Relaxed structures: I-4 Ni3P(110) on P4/nmm LaOBr(001)

2 cells of Ni3P(110) on 3 of LaOBr(001), with [001] along [100]; the film is strained by −0.6% and −4.0% in the plane and +3.0% along its normal. The learned potential PET-MAD placed the film on the substrate, for up to three pairs of terminations. DFT then relaxed up to 6 Å on each side of the interface, with the rest of the substrate held and the rest of the film rigid, and the same atoms of each slab alone.

The interface (18 Br, 18 La, 48 Ni, 18 O and 16 P atoms), relaxed in r2SCAN+rVV10:
118
Lattice="4.1433 0 0 0 12.4299 0 0 0 48" pbc="T T F"
Br 2.07 0.003 7.056
Br 2.07 4.146 7.056
Br 2.07 8.29 7.056
La 0.003 2.072 8.644
La 0.003 6.215 8.644
La 0.003 10.358 8.644
O 0.007 0.002 9.841
O 2.076 2.072 9.838
O 0.007 4.145 9.841
O 2.076 6.216 9.838
O 0.007 8.289 9.841
O 2.076 10.359 9.838
La 2.073 0.003 11.041
La 2.073 4.146 11.041
La 2.073 8.289 11.041
Br 0 2.072 12.533
Br 0 6.215 12.533
Br 0 10.358 12.533
Br 2.072 0 14.558
Br 2.072 4.143 14.558
Br 2.072 8.287 14.558
La 0 2.072 16.052
La 0 6.215 16.052
La 0 10.358 16.052
O 0 0 17.246
O 2.072 2.072 17.246
O 0 4.143 17.246
O 2.072 6.215 17.246
O 0 8.287 17.246
O 2.072 10.358 17.246
La 2.072 0 18.441
La 2.072 4.143 18.441
La 2.072 8.287 18.441
Br 0 2.072 19.934
Br 0 6.215 19.934
Br 0 10.358 19.934
Br 2.072 0 21.959
Br 2.072 4.143 21.959
Br 2.072 8.287 21.959
La 4.139 10.359 23.42
La 4.129 2.082 23.453
La 4.139 6.207 23.451
O 4.131 0.006 24.61
O 2.046 2.086 24.648
O 2.068 6.202 24.633
O 4.142 8.288 24.607
O 2.071 10.358 24.611
O 4.132 4.141 24.673
La 2.071 8.286 25.807
La 2.057 12.423 25.808
La 2.06 4.152 25.862
Br 4.034 1.977 27.346
Br 0.009 6.299 27.324
Br 0.031 10.374 27.267
Ni 3.357 2.047 29.835
Ni 0.272 10.679 29.84
Ni 2.408 4.449 29.982
Ni 1.262 8.257 29.985
P 0.359 3.797 30.205
Ni 0.257 5.975 30.245
P 2.368 10.028 30.197
Ni 2.296 12.196 30.261
P 0.237 0.308 30.632
P 2.333 6.531 30.648
Ni 1.385 2.098 31.127
Ni 3.421 8.352 31.136
Ni 3.373 3.441 32.122
Ni 1.319 4.742 32.109
Ni 1.283 9.687 32.125
Ni 3.407 10.94 32.063
Ni 3.367 1.11 32.468
Ni 1.285 7.342 32.498
Ni 3.373 6.066 32.609
Ni 1.308 12.285 32.62
Ni 1.344 2.492 33.494
Ni 3.416 8.714 33.502
P 2.259 10.563 33.846
P 0.178 4.33 33.861
P 0.325 0.82 34.389
P 2.396 7.035 34.39
Ni 2.254 4.781 34.498
Ni 0.182 10.994 34.489
Ni 0.324 6.426 34.847
Ni 2.4 0.217 34.854
Ni 3.348 2.61 34.868
Ni 1.279 8.83 34.867
Ni 1.266 1.983 36.234
Ni 0.328 4.407 36.201
Ni 3.338 8.198 36.234
Ni 2.399 10.622 36.201
P 2.397 3.78 36.648
Ni 2.255 6.032 36.566
P 0.325 9.995 36.648
Ni 0.184 12.247 36.566
P 2.249 0.252 37.204
P 0.177 6.467 37.204
Ni 3.412 2.102 37.551
Ni 1.34 8.317 37.551
Ni 3.373 4.734 38.426
Ni 1.302 10.949 38.426
Ni 1.292 3.478 38.558
Ni 3.363 9.693 38.558
Ni 1.313 1.136 38.934
Ni 1.339 6.076 38.943
Ni 3.385 7.351 38.934
Ni 3.41 12.291 38.943
Ni 3.433 2.426 39.915
Ni 1.362 8.641 39.915
P 2.346 4.253 40.402
P 0.274 10.468 40.402
Ni 0.266 4.812 40.77
Ni 2.337 11.027 40.77
P 2.427 0.764 40.922
P 0.355 6.979 40.922
Ni 0.343 0.105 41.097
Ni 1.276 2.526 41.074
Ni 2.414 6.32 41.097
Ni 3.348 8.741 41.074

The strained slab of I-4 Ni3P(110) alone (48 Ni and 16 P atoms), relaxed in r2SCAN+rVV10:
64
Lattice="4.1433 0 0 0 12.4299 0 0 0 25.6" pbc="T T F"
Ni 3.305 2.073 7.226
Ni 2.376 4.501 7.21
Ni 1.234 8.288 7.226
Ni 0.304 10.716 7.211
P 0.323 3.829 7.354
P 2.395 10.043 7.355
Ni 0.241 5.99 7.551
Ni 2.312 12.205 7.55
P 0.251 0.355 7.877
P 2.323 6.57 7.878
Ni 1.33 2.174 8.386
Ni 3.402 8.389 8.387
Ni 3.354 3.487 9.358
Ni 1.309 4.747 9.367
Ni 1.282 9.702 9.359
Ni 3.38 10.962 9.367
Ni 3.339 1.141 9.735
Ni 1.268 7.356 9.736
Ni 3.352 6.08 9.87
Ni 1.28 12.295 9.87
Ni 1.327 2.506 10.757
Ni 3.398 8.721 10.757
P 0.157 4.343 11.113
P 2.229 10.558 11.113
P 0.302 0.831 11.642
P 2.373 7.046 11.642
Ni 2.233 4.79 11.755
Ni 0.161 11.005 11.755
Ni 2.376 0.226 12.107
Ni 3.328 2.622 12.13
Ni 0.305 6.441 12.107
Ni 1.256 8.837 12.13
Ni 1.244 1.996 13.493
Ni 0.304 4.42 13.459
Ni 3.315 8.211 13.493
Ni 2.376 10.635 13.459
Ni 2.232 6.045 13.824
Ni 0.161 12.26 13.824
P 2.374 3.793 13.906
P 0.302 10.008 13.906
P 2.226 0.265 14.463
P 0.154 6.48 14.463
Ni 3.389 2.115 14.809
Ni 1.317 8.33 14.809
Ni 3.35 4.747 15.685
Ni 1.279 10.962 15.685
Ni 1.268 3.491 15.816
Ni 3.34 9.706 15.816
Ni 1.29 1.149 16.192
Ni 1.316 6.089 16.201
Ni 3.362 7.364 16.192
Ni 3.387 12.304 16.201
Ni 3.41 2.439 17.173
Ni 1.339 8.654 17.173
P 2.323 4.266 17.66
P 0.251 10.481 17.66
Ni 0.243 4.825 18.028
Ni 2.314 11.04 18.028
P 2.404 0.777 18.18
P 0.332 6.992 18.18
Ni 1.253 2.539 18.332
Ni 3.325 8.754 18.332
Ni 0.32 0.118 18.356
Ni 2.391 6.333 18.356
